Relaxed surfaces of V3Se2 (I4/mmm)

Miller indices refer to the conventional cell with roughly a = 3.2 Å, c = 16.0 Å. A slab's termination, or an adsorbate's site, needn't be the most stable one. Unless it was free, the lattice is the bulk crystal's, which may come from another functional.

A (001) slab (4 Se and 6 V atoms), relaxed in r2SCAN+rVV10:
10
Lattice="3.2088 0 0 0 3.2088 0 0 0 28.0423" pbc="T T F"
Se 1.604 1.604 7.27
V 0 0 8.402
V 1.604 1.604 9.892
V 0 0 11.388
Se 1.604 1.604 12.512
Se 0 0 15.53
V 1.604 1.604 16.654
V 0 0 18.151
V 1.604 1.604 19.641
Se 0 0 20.772
